Relaxed surfaces of Fe6AlB2 (Immm)

Miller indices refer to the conventional cell with roughly a = 6.7 Å, b = 7.0 Å, c = 7.7 Å. A slab's termination, or an adsorbate's site, needn't be the most stable one. Unless it was free, the lattice is the bulk crystal's, which may come from another functional.

A (111) slab (10 Al, 20 B and 60 Fe atoms, net moment 144.8 μB), relaxed in r2SCAN:
90
Lattice="9.7617 0 0 4.6104 9.2098 0 0 0 23.5679" pbc="T T F"
Al 4.658 3.101 7.069
B 12.251 7.136 7.258
B 6.515 8.276 7.282
Al 9.784 3.325 7.41
Fe 7.161 3.53 7.502
Fe 3.541 0.553 7.553
Fe 1.078 0.997 7.606
Fe 4.404 7.988 7.592
Fe 5.979 1.057 7.711
Fe 3.837 5.465 7.721
Fe 11.155 5.451 7.67
Fe 6.345 6.248 7.691
Fe 10.211 7.874 7.702
B 12.168 8.739 7.845
B 8.019 7.621 7.862
Fe 8.652 5.548 7.993
Fe 2.447 3.16 8.141
Fe 8.394 1.401 8.222
B 2.617 1.328 9.229
B 6.777 2.273 9.288
Fe 12.232 6.976 9.372
Fe 6.404 8.606 9.384
Fe 5.924 4.317 9.489
Fe 4.629 2.115 9.581
Fe 8.342 3.706 9.619
Fe 10.362 1.982 9.748
Al 4.928 6.608 9.677
Fe 8.792 8.875 9.678
Fe 10.719 4.337 9.753
Al 9.86 6.657 9.757
Fe 13.69 8.915 9.776
Fe 6.679 0.172 9.864
Fe 3.371 4.715 10.108
Fe 7.414 6.347 10.052
B 2.59 2.772 10.209
B 8.236 1.652 10.378
B 7.466 4.596 11.322
B 11.57 5.681 11.269
Fe 2.684 0.977 11.35
Fe 6.588 2.698 11.377
Fe 13.206 7.093 11.625
Fe 5.922 7.678 11.706
Al 5.151 0.737 11.784
Al 10.032 0.737 11.784
Fe 4.1 3.027 11.801
Fe 5.471 5.283 11.766
Fe 9.442 5.401 11.802
Fe 10.813 7.656 11.767
Fe 8.991 3.005 11.862
Fe 11.468 3.59 11.943
Fe 7.619 0.497 12.218
B 7.447 6.088 12.246
Fe 8.325 7.985 12.191
B 3.343 5.002 12.299
B 6.677 9.031 13.189
B 12.323 7.912 13.359
Fe 7.499 4.336 13.516
Fe 11.542 5.969 13.46
Fe 3.624 1.302 13.704
Fe 1.223 1.768 13.791
Al 5.053 4.026 13.811
Fe 4.194 6.346 13.814
Fe 4.551 8.702 13.82
Fe 6.121 1.808 13.89
Al 9.985 4.075 13.891
Fe 6.571 6.977 13.949
Fe 10.284 8.568 13.987
Fe 8.989 6.366 14.079
Fe 8.509 2.078 14.184
Fe 2.681 3.707 14.196
B 7.686 0.145 14.339
B 8.136 8.411 14.28
Fe 1.909 0.072 15.346
Fe 12.466 7.523 15.427
Fe 6.261 5.135 15.575
B 2.745 1.945 15.723
B 6.894 3.062 15.706
Fe 11.076 5.218 15.846
Fe 4.324 0.417 15.857
Fe 4.702 2.809 15.866
Fe 8.568 4.436 15.877
Fe 3.758 5.232 15.898
Fe 9.224 0.477 15.962
Fe 6.762 0.92 16.015
Fe 10.509 2.695 15.976
Fe 7.752 7.153 16.066
Al 5.129 7.358 16.158
B 8.398 2.408 16.286
B 2.662 3.548 16.31
Al 10.255 7.582 16.499

A (101) slab (6 Al, 12 B and 36 Fe atoms, net moment 87.8 μB), relaxed in r2SCAN with the first 18 atoms held:
54
Lattice="6.2522 0 0 2.2308 5.8407 0 0 0 28.2458" pbc="T T F"
Fe 3.274 0.362 12.16
Fe 1.506 2.929 12.16
Fe 5.455 2.03 12.384
Fe 3.843 4.371 12.384
Fe 7.675 5.284 12.845
B 5.941 4.09 12.88
Al 1.157 0.797 13.445
Fe 3.123 2.15 14.046
B 4.857 3.344 14.01
Fe 6.955 3.063 14.506
Fe 5.343 5.404 14.506
Fe 5.293 1.231 14.73
Fe 3.039 4.505 14.73
Fe 1.348 0.928 15.895
B 3.52 1.218 15.99
B 2.394 2.853 15.99
Al 7.198 4.956 15.99
Fe 4.565 3.143 16.086
Fe 4.187 0.561 7.114
Fe 2.018 3.711 7.114
Fe 6.425 1.727 7.458
Fe 3.906 5.386 7.458
B 2.297 1.582 7.64
Fe 3.986 2.745 8.144
Al 6.012 4.139 8.134
Fe 8.027 5.527 8.878
B 1.308 0.901 9.031
Fe 3.384 0.601 9.354
Fe 1.769 2.947 9.354
Fe 5.75 2.078 9.736
Fe 3.993 4.63 9.736
Fe 6.24 4.297 10.772
B 5.047 0.373 10.889
Al 3.593 2.474 10.884
B 2.149 4.581 10.889
Fe 0.952 0.655 11.035
Fe 6.873 2.822 17.248
Fe 5.089 5.414 17.248
Fe 5.22 1.016 17.482
Fe 2.811 4.514 17.482
Fe 2.802 1.929 17.898
B 1.075 0.74 17.987
Al 4.755 3.274 18.553
Fe 6.761 4.655 18.915
B 8.452 5.819 19.071
Fe 6.732 2.004 19.675
Fe 4.274 5.574 19.675
Fe 4.345 1.135 19.842
Fe 2.611 3.654 19.842
B 7.001 3.773 20.887
B 6.023 5.194 20.887
Fe 4.911 3.381 20.981
Fe 8.155 5.615 21.083
Al 2.39 1.645 21.281

A (110) slab (6 Al, 12 B and 36 Fe atoms, net moment 86.4 μB), relaxed in r2SCAN with the first 21 atoms held:
54
Lattice="6.2522 0 0 -1.3684 6.1006 0 0 0 28.1336" pbc="T T F"
Fe 1.671 1.141 11.317
Fe 4.136 4.221 11.317
Fe 3.975 1.823 11.943
Al 5.83 0.338 12.388
Al 2.02 3.388 12.388
Fe 0.065 4.953 12.832
Fe -0.097 2.556 13.459
Fe 2.369 5.636 13.459
Fe 2.211 1.417 13.848
Fe 3.985 3.633 13.848
B 4.382 1.497 14.142
Fe 6.074 0.143 14.785
B -0.533 4.321 14.824
B 0.551 5.675 14.824
Fe 1.565 3.752 14.863
B 3.256 2.398 15.507
Fe 3.653 0.262 15.801
Fe 5.428 2.478 15.801
Fe 1.483 1.339 16.19
Fe 3.901 4.36 16.19
Fe -0.047 5.043 16.817
Al 2.43 3.06 7.285
Al 6.016 0.189 7.412
Fe 0.477 4.623 7.361
Fe 4.178 1.661 8.129
Fe 0.24 2.401 8.613
Fe 2.594 5.341 8.613
Fe 1.782 0.397 8.934
Fe 4.886 4.275 8.934
B 0.784 4.378 9.443
Fe 2.489 3.013 9.831
Fe 5.609 0.515 9.991
B 3.498 1.073 10.004
B 4.603 2.453 10.004
B -0.335 5.274 10.644
Fe 0.045 3.132 10.971
Fe 1.838 5.371 10.971
Al 5.631 0.497 17.277
Al 1.808 3.558 17.255
Fe 3.673 2.065 17.756
Fe -0.257 2.708 18.363
Fe 2.185 5.759 18.363
Fe 1.374 0.75 18.711
Fe 4.453 4.596 18.711
B 0.385 4.697 18.909
Fe 2.065 3.352 19.642
Fe 5.185 0.854 19.857
B 3.1 1.432 19.868
B 4.165 2.763 19.868
B -0.754 5.609 20.339
Fe -0.276 3.534 20.588
Fe 1.376 5.597 20.588
Fe 1.146 1.516 20.917
Fe 3.655 4.65 20.917

A (100) slab (8 Al, 16 B and 48 Fe atoms, net moment 116.4 μB), relaxed in r2SCAN:
72
Lattice="7.0912 0 0 0 7.8147 0 0 0 26.9992" pbc="T T F"
Fe 1.242 0 7.129
Fe 5.849 0 7.129
Fe 0 2.463 7.257
Fe 0 5.352 7.257
Al 3.546 3.907 7.988
Al 3.546 0 8.235
B 0.979 3.907 8.435
B 6.112 3.907 8.435
B 0 0.904 8.587
Fe 2.067 1.988 8.593
Fe 5.025 1.988 8.593
Fe 2.067 5.826 8.593
Fe 5.025 5.826 8.593
B 0 6.911 8.587
Fe 0 2.545 9.827
Fe 0 5.27 9.827
Fe 1.444 0 9.914
Fe 5.647 0 9.914
Fe 2.16 3.907 10.323
Fe 4.931 3.907 10.323
Fe 3.546 1.339 10.5
Fe 3.546 6.476 10.5
Fe 1.564 1.938 11.794
Fe 5.527 1.938 11.794
B 3.546 3.032 11.778
Al 0 3.907 11.831
B 3.546 4.782 11.778
Fe 1.564 5.877 11.794
Fe 5.527 5.877 11.794
Al 0 0 11.917
B 2.549 0 11.892
B 4.542 0 11.892
Fe 3.546 1.472 13.193
Fe 2.126 3.907 13.158
Fe 4.965 3.907 13.158
Fe 3.546 6.343 13.193
Fe 1.419 0 13.841
Fe 5.672 0 13.841
Fe 0 2.436 13.806
Fe 0 5.379 13.806
B 0.996 3.907 15.107
Al 3.546 3.907 15.082
B 6.095 3.907 15.107
Al 3.546 0 15.169
B 0 0.875 15.221
Fe 1.982 1.97 15.205
Fe 5.11 1.97 15.205
Fe 1.982 5.845 15.205
Fe 5.11 5.845 15.205
B 0 6.94 15.221
Fe 0 2.569 16.499
Fe 0 5.246 16.499
Fe 1.385 0 16.677
Fe 5.706 0 16.677
Fe 2.101 3.907 17.085
Fe 4.99 3.907 17.085
Fe 3.546 1.362 17.172
Fe 3.546 6.453 17.172
Fe 1.479 1.919 18.406
Fe 5.612 1.919 18.406
B 3.546 3.003 18.412
B 3.546 4.811 18.412
Fe 1.479 5.896 18.406
Fe 5.612 5.896 18.406
B 2.566 0 18.564
B 4.525 0 18.564
Al 0 3.907 18.765
Al 0 0 19.011
Fe 3.546 1.445 19.742
Fe 3.546 6.37 19.742
Fe 2.303 3.907 19.87
Fe 4.788 3.907 19.87

A (010) slab (6 Al, 12 B and 36 Fe atoms, net moment 88.6 μB), relaxed in r2SCAN with the first 18 atoms held:
54
Lattice="6.7086 0 0 0 7.8147 0 0 0 23.7843" pbc="T T F"
B 3.354 3.907 10.616
Fe 1.956 0 11.044
Fe 4.752 0 11.044
Fe 0 1.935 11.181
Fe 0 5.88 11.181
Fe 3.354 1.972 11.61
Fe 3.354 5.842 11.61
Fe 1.398 3.907 11.748
Fe 5.311 3.907 11.748
B 0 0 12.176
Al 3.354 0 13.169
Fe 1.344 1.42 13.169
Fe 5.364 1.42 13.169
B 0 3.04 13.169
Al 3.354 3.907 13.169
B 0 4.774 13.169
Fe 1.344 6.395 13.169
Fe 5.364 6.395 13.169
B 0 0 7.482
Fe 1.493 3.907 7.518
Fe 5.215 3.907 7.518
Fe 3.354 1.959 7.627
Fe 3.354 5.856 7.627
Fe 0 1.968 7.989
Fe 0 5.846 7.989
Fe 1.962 0 8.214
Fe 4.747 0 8.214
B 3.354 3.907 8.666
B 3.354 0.861 9.625
Fe 1.993 2.448 9.61
Fe 4.715 2.448 9.61
Al 0 3.907 9.598
Fe 1.993 5.366 9.61
Fe 4.715 5.366 9.61
B 3.354 6.954 9.625
Al 0 0 9.652
B 0 0 14.138
Fe 3.354 1.987 14.644
Fe 1.375 3.907 14.598
Fe 5.334 3.907 14.598
Fe 3.354 5.828 14.644
Fe 0 1.917 15.191
Fe 0 5.898 15.191
Fe 1.922 0 15.297
Fe 4.787 0 15.297
B 3.354 3.907 15.674
B 3.354 0.848 16.563
Fe 2.041 2.459 16.553
Fe 4.667 2.459 16.553
Fe 2.041 5.356 16.553
Fe 4.667 5.356 16.553
B 3.354 6.967 16.563
Al 0 0 16.821
Al 0 3.907 16.894

A (112) slab (8 Al, 16 B and 48 Fe atoms, net moment 114.3 μB), relaxed in r2SCAN:
72
Lattice="6.2522 0 0 0.4222 9.7526 0 0 0 26.2852" pbc="T T F"
Al 2.223 9.461 7.141
Fe 5.823 0.661 7.536
B 0.388 8.311 7.697
Fe 4.509 8.585 7.699
B 5.258 2.624 7.82
Fe 3.914 6.053 7.778
Fe 3.552 1.245 7.892
Al 1.576 5.146 8.261
Fe 1.149 2.43 8.385
Fe 3.491 3.617 8.482
Fe 2.075 7.632 8.825
Fe 5.935 6.68 8.892
Fe 5.697 4.156 9.182
B 4.168 7.612 9.45
Fe 6.008 9.05 9.534
Fe 5.018 1.82 9.739
B 2.866 2.076 9.743
Fe 3.568 9.67 10.046
Fe 3.525 5.63 10.098
B 3.976 3.498 10.548
Fe 1.659 3.739 10.524
Fe 1.093 1.285 10.726
Fe 1.278 6.267 10.729
B 3.047 7.669 10.777
Fe 5.124 7.619 11.395
Al 5.466 5.169 11.455
Fe 1.299 8.587 11.498
Al 5.173 0.349 11.683
Fe 3.234 1.879 11.819
Fe 5.647 2.801 11.947
B 1.467 2.786 12.442
Fe 3.271 4.245 12.389
Fe 3.451 9.118 12.521
Fe 2.766 6.728 12.634
B 0.588 6.955 12.683
Fe 0.968 4.793 13.097
Fe 0.906 0.823 13.188
B 1.709 8.414 13.602
Fe 5.783 8.641 13.651
B 0.407 2.83 13.843
Fe 5.098 6.251 13.764
Fe 4.856 1.372 13.896
Fe 2.48 2.816 14.338
Fe 4.892 3.737 14.466
Al 2.954 5.267 14.602
Al 2.661 0.447 14.83
Fe 0.997 6.782 14.787
Fe 3.425 7.749 14.89
B 5.502 7.7 15.509
Fe 0.781 4.331 15.56
Fe 1.018 9.102 15.556
B 4.151 2.118 15.737
Fe 0.215 1.877 15.761
Fe 4.981 5.699 16.239
Fe 5.023 9.739 16.188
B 5.26 3.54 16.542
Fe 3.108 3.797 16.546
Fe 2.541 6.319 16.751
B 4.381 7.757 16.836
Fe 2.43 1.46 17.103
Fe 2.614 8.689 17.393
Fe 6.474 7.737 17.46
Fe 4.635 2 17.803
Fe 0.725 3.186 17.9
Al 0.299 0.471 18.025
Fe 4.575 4.371 18.393
B 2.869 2.992 18.465
Fe 4.635 9.316 18.507
Fe 4.039 6.784 18.586
B 1.909 7.057 18.588
Fe 2.304 4.955 18.749
Al 6.325 5.907 19.144

A (121) slab (8 Al, 16 B and 48 Fe atoms, net moment 116 μB), relaxed in r2SCAN with the first 28 atoms held:
72
Lattice="6.2522 0 0 -1.2847 10.2189 0 0 0 25.4548" pbc="T T F"
Fe 3.696 1.944 10.524
Fe 2.493 9.41 10.539
B 5.469 0.688 10.62
Fe 3.297 7.084 10.876
Fe 3.534 4.35 11.116
Fe 5.866 2.706 11.38
Al 5.39 5.868 11.434
Fe 4.913 9.03 11.489
Fe 0.993 7.385 11.752
Fe 1.23 4.651 11.992
B 0.343 0.829 12.248
Fe 2.034 2.326 12.329
Fe 0.831 9.791 12.344
Fe 4.424 0.759 12.546
B 4.132 2.845 12.566
Al 2.948 8.549 12.889
B 3.048 4.034 13.212
Fe 2.757 6.12 13.232
Fe 5.146 4.553 13.449
Fe 5.064 7.307 13.433
B 0.585 6.05 13.529
Fe 5.95 2.228 13.785
Fe 4.903 9.712 14.026
Al 1.791 1.011 14.343
Fe 0.982 8.068 14.289
Fe 1.314 4.173 14.398
Fe 3.646 2.529 14.661
Fe 2.599 10.013 14.902
Al -0.974 8.109 7.047
Fe 4.899 5.616 7.472
B 5.376 3.596 7.578
Fe 1.087 4.104 7.676
Fe 0.953 6.636 7.698
B 2.812 5.513 7.876
Fe 1.73 1.464 8.023
Al 4.035 0.483 8.122
Fe 3.192 7.598 8.408
Fe 0.869 9.17 8.354
Fe 3.582 3.647 8.495
Fe 5.788 2.059 8.88
Fe 4.802 9.561 9.04
B 3.9 5.679 9.391
Fe -0.667 7.197 9.449
Fe -0.519 4.489 9.481
Fe 1.773 5.614 9.707
B 1.473 7.679 9.665
Al 1.602 3.159 9.94
Fe 1.364 0.75 10.331
B 0.38 8.879 10.35
B 1.673 6.19 15.111
Fe 3.476 4.998 15.313
Fe 3.364 7.628 15.336
B -0.735 8.222 15.434
Fe -0.446 6.14 15.459
Al 5.567 3.721 15.819
Fe 5.431 1.262 16.068
B 4.43 9.408 16.116
Fe 1.455 2.419 16.278
B 3.285 1.228 16.389
Fe 0.326 9.881 16.404
Fe 1.126 7.554 16.74
Fe 1.368 4.837 16.865
Fe 3.596 3.273 17.29
Fe 2.678 9.55 17.312
Fe 4.988 7.856 17.396
Fe 5.458 5.35 17.772
Al 3.142 6.261 17.765
B 4.353 1.388 17.904
Fe 6.201 0.207 18.102
Fe -0.164 2.753 18.087
B 1.784 3.349 18.187
Fe 2.242 1.344 18.276

A (211) slab (8 Al, 16 B and 48 Fe atoms, net moment 117.9 μB), relaxed in r2SCAN with the first 28 atoms held:
72
Lattice="6.2522 0 0 0.8625 10.5172 0 0 0 25.2651" pbc="T T F"
Al 2.02 7.519 10.516
Fe 1.671 5.031 10.609
Fe 3.975 5.926 10.848
B 1.026 2.976 10.912
Fe 3.197 3.183 11.136
Fe 3.843 0.643 11.318
B 5.941 0.157 11.616
Fe 3.985 8.413 11.697
Al 5.83 4.816 11.93
Fe 6.156 7.278 11.851
Fe 5.504 2.354 12.008
Fe 1.423 1.219 12.163
B 5.719 9.475 12.243
Fe 1.565 8.989 12.541
Fe 2.211 6.449 12.724
B 4.382 6.656 12.947
Fe 1.433 3.706 13.012
Al 3.388 2.113 13.343
Fe 3.737 4.6 13.251
Fe 3.901 10.142 13.435
Fe 5.343 0.52 13.674
B 3.256 8.087 13.739
Fe 5.428 8.294 13.963
Fe 6.074 5.754 14.145
B 1.919 5.268 14.443
Fe 5.354 3.006 14.524
Fe 1.272 1.871 14.678
Al 1.809 9.927 14.757
Fe 4.829 6.796 7.238
Al 6.034 2.424 7.494
Fe 3.985 3.974 7.493
B 0.737 6.954 7.589
Fe 6.398 4.924 7.718
Al 4.246 9.669 7.808
B 6.057 8.338 8.06
Fe 6.577 10.484 8.097
Fe 1.695 0.865 8.192
Fe 1.917 8.57 8.247
Fe 2.469 6.01 8.42
B 4.555 5.552 8.846
Fe 1.751 3.269 8.879
Fe 3.939 1.937 8.993
Fe 4.196 7.78 9.312
B 3.445 4.357 9.467
Fe 6.264 6.521 9.543
Fe 5.524 3.797 9.725
Fe 6.28 1.367 9.918
Fe 6.268 9.163 10.136
B 2.161 1.594 10.198
Fe 2.495 10.004 10.318
Fe 1.459 7.478 14.834
Fe 3.667 6.348 14.986
B 0.816 4.08 15.098
Fe 2.947 3.592 15.45
Fe 3.525 0.974 15.516
B 5.766 1.243 15.726
Fe 3.689 8.821 15.796
Fe 5.926 9.713 15.989
Fe 5.089 4.71 16.295
Fe 1.375 5.671 16.427
Al 5.631 7.148 16.362
B 4.684 2.565 16.478
Fe 0.621 2.894 16.817
Fe 1.185 0.31 17.013
Fe 1.374 8.426 17.124
Fe 3.341 6.994 17.415
Fe 2.864 2.126 17.488
B 4.065 10.508 17.482
Fe 5.108 0.86 17.713
B 3.151 9.125 17.844
Al 2.92 4.53 17.929
Fe 5.198 8.872 18.136
